Relaxed structures from a DFT study of the etch step (*O)3TiF + H2O(g) → (*O)2TiF(OH)···*OH (H2O adding across the Ti-O back bond; Ti in place of the reacting Si atom) on α-cristobalite SiO2(101) with 4.9 single silanols per nm²

They can include metastable forms, forms that only their symmetry keeps from distorting, and reference structures, such as a clean host or a free molecule. Many lattices were held, and may come from another functional. Learned potentials proposed many of the starting structures, and made any amorphous part.

A slab (1 F, 17 H, 64 O, 31 Si and 1 Ti atoms), relaxed in r2SCAN+rVV10 with the first 40 atoms held:
114
Lattice="12.8567 0 0 -2.0524 12.6918 0 0 0 25" pbc="T T F"
H 7.08 2.814 6
H 3.353 5.987 6
H -0.375 9.16 6
H 8.755 12.333 6
H 1.73 0.184 6.474
H 10.859 3.357 6.474
H 7.132 6.53 6.474
H 3.405 9.703 6.474
O 5.86 1.102 7.332
O 2.133 4.275 7.332
O 11.262 7.448 7.332
O 7.535 10.621 7.332
Si 6.589 2.542 7.355
Si 2.862 5.715 7.355
Si -0.866 8.888 7.355
Si 8.264 12.061 7.355
Si 2.254 0.295 7.843
O 9.267 0.518 7.774
Si 11.383 3.467 7.843
O 5.539 3.691 7.774
Si 7.656 6.64 7.843
O 1.812 6.864 7.774
Si 3.929 9.813 7.843
O 10.941 10.037 7.774
O 0 2.816 7.898
O 9.129 5.989 7.898
O 5.402 9.162 7.898
O 1.675 12.335 7.898
Si 5.232 0.017 8.345
O 2.383 1.84 8.29
Si 1.505 3.19 8.345
O 11.512 5.013 8.29
Si 10.634 6.363 8.345
O 7.785 8.186 8.29
Si 6.907 9.536 8.345
O 4.058 11.358 8.29
O 7.806 2.577 8.414
O 4.078 5.75 8.414
O 0.351 8.923 8.414
O 9.481 12.096 8.414
Si 5.38 4.895 8.849
Si 9.104 1.717 8.859
O 10.407 2.671 8.869
O 6.677 5.856 8.862
Si 1.65 8.063 8.851
O 2.952 9.023 8.864
Si 10.781 11.237 8.855
O -0.774 12.193 8.863
O 1.534 3.874 9.804
O 10.651 7.033 9.811
O 6.935 10.179 9.823
O 5.249 0.612 9.85
O 5.209 4.318 10.345
O 1.465 7.458 10.336
O 8.894 1.114 10.356
O 10.58 10.668 10.352
H 5.432 12.017 10.811
O 0.107 2.218 11.214
Si 0.851 3.655 11.245
O 9.128 5.44 11.217
Si 9.951 6.832 11.246
Si 4.468 0.482 11.267
O 5.353 8.647 11.294
Si 6.228 10.005 11.259
O 1.59 11.78 11.281
O 3.49 1.762 11.47
O 5.265 11.325 11.47
O -0.187 4.855 11.553
O 8.959 8.069 11.56
Si 9.426 1.41 11.882
Si 5.669 4.577 11.877
Si 1.905 7.726 11.872
Si 11.042 10.901 11.891
O 10.909 0.81 12.072
O 9.542 3.004 12.126
O 7.134 3.977 12.172
O 5.772 6.165 12.188
O 3.37 7.118 12.177
O 2.03 9.306 12.155
O -0.372 10.241 12.166
O -1.647 12.472 12.224
Si 12.451 1.17 12.346
O 1.994 3.715 12.389
Si 8.691 4.357 12.351
O 11.103 6.827 12.383
Si 4.913 7.516 12.383
O 7.353 10.002 12.411
Si 1.173 10.659 12.388
O 5.537 0.546 12.47
Si 3.317 2.83 12.69
Si -0.427 5.961 12.719
Si 8.697 9.155 12.739
O 4.598 3.812 12.813
O 0.835 6.969 12.822
O 9.945 10.176 12.84
O 8.445 0.669 12.911
Ti 4.833 12.596 13.482
O -0.18 1.846 13.81
O 8.971 5.001 13.818
O 5.168 8.151 13.868
O 1.434 11.225 13.884
O 2.973 2.08 14.091
H 9.887 4.958 14.134
O -0.78 5.215 14.123
O 8.344 8.394 14.135
H 4.718 10.003 14.059
O 4.449 10.939 14.097
H 0.718 1.773 14.167
H 6.082 8.12 14.192
H 2.321 11.044 14.234
H -0.362 4.364 14.3
H 8.791 7.561 14.326
H 3.591 1.424 14.431
F 6.585 0.834 14.955

A slab (1 F, 17 H, 64 O, 31 Si and 1 Ti atoms), relaxed in r2SCAN+rVV10 with the first 40 atoms held:
114
Lattice="12.8567 0 0 -2.0524 12.6918 0 0 0 25" pbc="T T F"
H 7.08 2.814 6
H 3.353 5.987 6
H -0.375 9.16 6
H 8.755 12.333 6
H 1.73 0.184 6.474
H 10.859 3.357 6.474
H 7.132 6.53 6.474
H 3.405 9.703 6.474
O 5.86 1.102 7.332
O 2.133 4.275 7.332
O 11.262 7.448 7.332
O 7.535 10.621 7.332
Si 6.589 2.542 7.355
Si 2.862 5.715 7.355
Si -0.866 8.888 7.355
Si 8.264 12.061 7.355
Si 2.254 0.295 7.843
O 9.267 0.518 7.774
Si 11.383 3.467 7.843
O 5.539 3.691 7.774
Si 7.656 6.64 7.843
O 1.812 6.864 7.774
Si 3.929 9.813 7.843
O 10.941 10.037 7.774
O 0 2.816 7.898
O 9.129 5.989 7.898
O 5.402 9.162 7.898
O 1.675 12.335 7.898
Si 5.232 0.017 8.345
O 2.383 1.84 8.29
Si 1.505 3.19 8.345
O 11.512 5.013 8.29
Si 10.634 6.363 8.345
O 7.785 8.186 8.29
Si 6.907 9.536 8.345
O 4.058 11.358 8.29
O 7.806 2.577 8.414
O 4.078 5.75 8.414
O 0.351 8.923 8.414
O 9.481 12.096 8.414
Si 1.649 8.063 8.85
Si 9.105 1.716 8.86
O 10.407 2.675 8.863
Si 5.38 4.893 8.853
O 6.68 5.851 8.865
O 2.954 9.027 8.875
Si 10.78 11.238 8.853
O -0.772 12.191 8.865
O 5.229 0.625 9.842
O 1.539 3.864 9.809
O 10.647 7.009 9.824
O 6.91 10.173 9.827
O 1.454 7.466 10.336
O 10.584 10.656 10.347
O 8.92 1.134 10.353
O 5.196 4.319 10.351
O 0.144 2.168 11.213
O 9.19 5.346 11.237
O 5.513 8.417 11.201
Si 4.483 0.442 11.263
Si 0.869 3.614 11.25
Si 9.973 6.765 11.266
Si 6.242 9.867 11.258
H 4.233 10.802 11.294
O 1.708 11.677 11.263
O 3.431 1.65 11.502
O -0.178 4.801 11.575
O 8.959 7.98 11.6
O 5.116 11.008 11.632
Si 9.45 1.329 11.877
Si 5.68 4.479 11.891
Si 1.932 7.679 11.869
Si 11.066 10.861 11.881
O 10.944 0.745 12.046
O 7.158 3.881 12.117
O 3.403 7.06 12.105
O -0.337 10.198 12.122
O 9.552 2.909 12.235
O 2.078 9.255 12.205
O -1.609 12.425 12.243
Si 12.476 1.121 12.342
O 5.772 6.035 12.324
O 2.019 3.679 12.389
Si 8.703 4.274 12.365
O 11.135 6.786 12.393
Si 4.95 7.418 12.362
O 7.383 9.963 12.387
Si 1.199 10.607 12.389
O 5.558 0.518 12.457
Si 3.302 2.744 12.705
Si -0.401 5.915 12.736
Si 8.719 9.109 12.744
O 4.63 3.659 12.807
O 0.873 6.915 12.822
O 9.982 10.114 12.827
O 8.492 0.497 12.868
Ti 4.841 12.622 13.518
O -0.174 1.806 13.805
O 8.915 4.955 13.83
O 5.136 8.179 13.797
O 1.419 11.216 13.873
O 2.926 2.02 14.113
O -0.737 5.184 14.15
H 4.619 10.116 14.112
H 0.724 1.741 14.166
H 9.809 4.891 14.195
H 6.03 8.165 14.173
O 8.357 8.393 14.16
H 2.311 11.085 14.24
H -0.343 4.318 14.312
O 4.36 11.038 14.283
H 3.489 1.306 14.43
H 8.768 7.543 14.353
F 6.664 0.996 14.906

A slab (1 F, 17 H, 64 O, 31 Si and 1 Ti atoms), relaxed in r2SCAN+rVV10 with the first 40 atoms held:
114
Lattice="12.8567 0 0 -2.0524 12.6918 0 0 0 25" pbc="T T F"
H 7.08 2.814 6
H 3.353 5.987 6
H -0.375 9.16 6
H 8.755 12.333 6
H 1.73 0.184 6.474
H 10.859 3.357 6.474
H 7.132 6.53 6.474
H 3.405 9.703 6.474
O 5.86 1.102 7.332
O 2.133 4.275 7.332
O 11.262 7.448 7.332
O 7.535 10.621 7.332
Si 6.589 2.542 7.355
Si 2.862 5.715 7.355
Si -0.866 8.888 7.355
Si 8.264 12.061 7.355
Si 2.254 0.295 7.843
O 9.267 0.518 7.774
Si 11.383 3.467 7.843
O 5.539 3.691 7.774
Si 7.656 6.64 7.843
O 1.812 6.864 7.774
Si 3.929 9.813 7.843
O 10.941 10.037 7.774
O 0 2.816 7.898
O 9.129 5.989 7.898
O 5.402 9.162 7.898
O 1.675 12.335 7.898
Si 5.232 0.017 8.345
O 2.383 1.84 8.29
Si 1.505 3.19 8.345
O 11.512 5.013 8.29
Si 10.634 6.363 8.345
O 7.785 8.186 8.29
Si 6.907 9.536 8.345
O 4.058 11.358 8.29
O 7.806 2.577 8.414
O 4.078 5.75 8.414
O 0.351 8.923 8.414
O 9.481 12.096 8.414
Si 5.38 4.895 8.849
Si 9.104 1.716 8.859
O 10.407 2.671 8.869
O 6.678 5.855 8.863
Si 1.65 8.063 8.85
O 2.952 9.023 8.864
Si 10.781 11.238 8.854
O -0.774 12.194 8.862
O 5.249 0.614 9.85
O 1.533 3.875 9.804
O 10.648 7.031 9.813
O 6.935 10.179 9.824
O 5.211 4.318 10.346
O 1.462 7.459 10.335
O 8.892 1.107 10.352
O 10.583 10.666 10.351
H 5.438 12.02 10.81
O 0.094 2.23 11.214
Si 0.847 3.661 11.244
O 9.122 5.447 11.229
Si 9.949 6.838 11.25
Si 4.468 0.487 11.266
O 5.351 8.649 11.294
Si 6.227 10.006 11.259
O 1.59 11.785 11.281
O 3.489 1.766 11.469
O 5.266 11.328 11.468
O -0.185 4.867 11.551
O 8.961 8.079 11.562
Si 9.424 1.408 11.878
Si 5.667 4.579 11.879
Si 1.904 7.73 11.87
Si 11.044 10.908 11.888
O 10.906 0.808 12.073
O 9.538 3.003 12.11
O 7.131 3.978 12.18
O 5.769 6.167 12.19
O 3.367 7.118 12.173
O 2.031 9.311 12.151
O -0.372 10.246 12.171
O -1.642 12.481 12.211
Si 12.448 1.174 12.343
O 1.989 3.715 12.391
Si 8.689 4.353 12.354
O 11.101 6.834 12.386
Si 4.909 7.517 12.382
O 7.348 10.001 12.414
Si 1.174 10.662 12.387
O 5.536 0.552 12.47
Si 3.314 2.832 12.69
Si -0.427 5.97 12.718
Si 8.7 9.165 12.741
O 4.593 3.816 12.814
O 0.834 6.978 12.824
O 9.943 10.192 12.838
O 8.443 0.671 12.91
Ti 4.831 12.596 13.479
O -0.182 1.842 13.811
O 8.976 4.973 13.829
O 5.156 8.155 13.867
O 1.439 11.225 13.884
O 2.972 2.08 14.091
H 9.897 4.942 14.131
O -0.779 5.225 14.123
O 8.355 8.411 14.141
H 4.706 10.002 14.05
O 4.442 10.939 14.091
H 0.718 1.769 14.163
H 6.065 8.118 14.203
H 2.331 11.051 14.224
H -0.345 4.384 14.31
H 3.594 1.428 14.431
H 8.831 7.602 14.359
F 6.586 0.829 14.958

A slab (1 F, 17 H, 64 O, 31 Si and 1 Ti atoms), relaxed in r2SCAN+rVV10 with the first 40 atoms held:
114
Lattice="12.8567 0 0 -2.0524 12.6918 0 0 0 25" pbc="T T F"
H 7.08 2.814 6
H 3.353 5.987 6
H -0.375 9.16 6
H 8.755 12.333 6
H 1.73 0.184 6.474
H 10.859 3.357 6.474
H 7.132 6.53 6.474
H 3.405 9.703 6.474
O 5.86 1.102 7.332
O 2.133 4.275 7.332
O 11.262 7.448 7.332
O 7.535 10.621 7.332
Si 6.589 2.542 7.355
Si 2.862 5.715 7.355
Si -0.866 8.888 7.355
Si 8.264 12.061 7.355
Si 2.254 0.294 7.843
O 9.266 0.518 7.774
Si 11.383 3.467 7.843
O 5.539 3.691 7.774
Si 7.656 6.64 7.843
O 1.812 6.864 7.774
Si 3.929 9.813 7.843
O 10.942 10.037 7.774
O 0 2.816 7.898
O 9.129 5.989 7.898
O 5.402 9.162 7.898
O 1.675 12.335 7.898
Si 5.232 0.017 8.345
O 2.383 1.84 8.29
Si 1.505 3.19 8.345
O 11.512 5.013 8.29
Si 10.634 6.363 8.345
O 7.785 8.186 8.29
Si 6.907 9.536 8.345
O 4.058 11.358 8.29
O 7.806 2.577 8.414
O 4.078 5.75 8.414
O 0.351 8.923 8.414
O 9.48 12.096 8.414
Si 10.778 11.238 8.848
Si 9.107 1.717 8.857
O 10.408 2.671 8.868
Si 5.378 4.894 8.853
O 6.678 5.853 8.864
Si 1.649 8.064 8.853
O 2.952 9.025 8.867
O -0.772 12.188 8.865
O 1.558 3.874 9.804
O 10.641 7.029 9.815
O 6.922 10.179 9.825
O 5.285 0.589 9.86
O 8.917 1.102 10.349
O 5.195 4.31 10.345
O 1.442 7.49 10.346
O 10.547 10.658 10.333
H 5.287 11.86 10.793
O 0.179 2.173 11.195
Si 0.9 3.62 11.25
Si 4.533 0.422 11.287
O 9.172 5.426 11.26
Si 9.99 6.821 11.277
O 5.437 8.58 11.316
Si 6.296 9.942 11.291
O 1.684 11.704 11.279
O 3.536 1.675 11.517
O -0.151 4.796 11.585
O 9.003 8.049 11.632
O 5.309 11.256 11.552
Si 11.083 10.865 11.846
Si 9.499 1.4 11.85
Si 5.701 4.522 11.872
Si 1.944 7.676 11.875
O 10.973 0.77 12.024
O -0.336 10.149 12.012
O 9.615 2.988 12.096
O 7.172 3.896 12.083
O 3.416 7.049 12.06
O 5.798 6.092 12.243
O -1.56 12.43 12.187
Si 12.516 1.118 12.315
Si 8.712 4.308 12.345
O 2.059 9.244 12.271
Si 1.178 10.597 12.347
O 2.055 3.668 12.384
O 11.178 6.806 12.372
Si 4.946 7.454 12.399
O 7.439 9.978 12.41
O 5.62 0.444 12.477
Si 3.361 2.772 12.709
Si -0.382 5.917 12.738
O 4.661 3.725 12.821
O 0.905 6.897 12.838
Si 8.784 9.155 12.806
O 8.525 0.682 12.914
O 10.032 10.178 12.856
Ti 4.975 12.507 13.423
O -0.133 1.778 13.79
O 1.334 11.306 13.808
O 8.876 4.867 13.854
O 5.197 8.032 13.884
H 5.101 9.005 13.982
H 0.77 1.735 14.139
O 3.002 2.037 14.117
O 5.008 10.771 14.127
H 9.77 5.038 14.178
O -0.742 5.197 14.151
H -0.381 4.318 14.314
O 8.644 8.503 14.273
H 3.587 1.334 14.42
H 7.859 7.973 14.449
H 1.172 10.76 14.582
F 6.686 0.556 14.997
H 4.943 10.801 15.091
